Relaxed point defects in LaRh3B2 (P6/mmm)

Each is one defect in a periodic cell, named by the atoms that it adds and removes. Nearby atoms may have rearranged, and its site needn't be the most stable one. Unless it was free, the lattice is the bulk crystal's, which may come from another functional.

One interstitial H atom (B4HLa2Rh6), relaxed in r2SCAN with the lattice free:
13
Lattice="2.7354 4.7327 0.0001 2.731 -4.7302 -0.0001 0 0.0001 -6.4686" pbc="T T T"
La 2.694 -4.663 -6.466
H 1.328 -2.298 -6.466
B 2.765 -1.468 -6.466
B 2.627 1.606 -6.466
Rh 4.061 -2.296 -4.873
Rh 2.696 0.069 -4.872
Rh 1.328 -2.298 -4.697
La 2.694 -4.663 -3.231
B 2.733 -1.487 -3.231
B 2.659 1.624 -3.231
Rh 1.328 -2.298 -1.766
Rh 4.061 -2.296 -1.59
Rh 2.696 0.069 -1.59
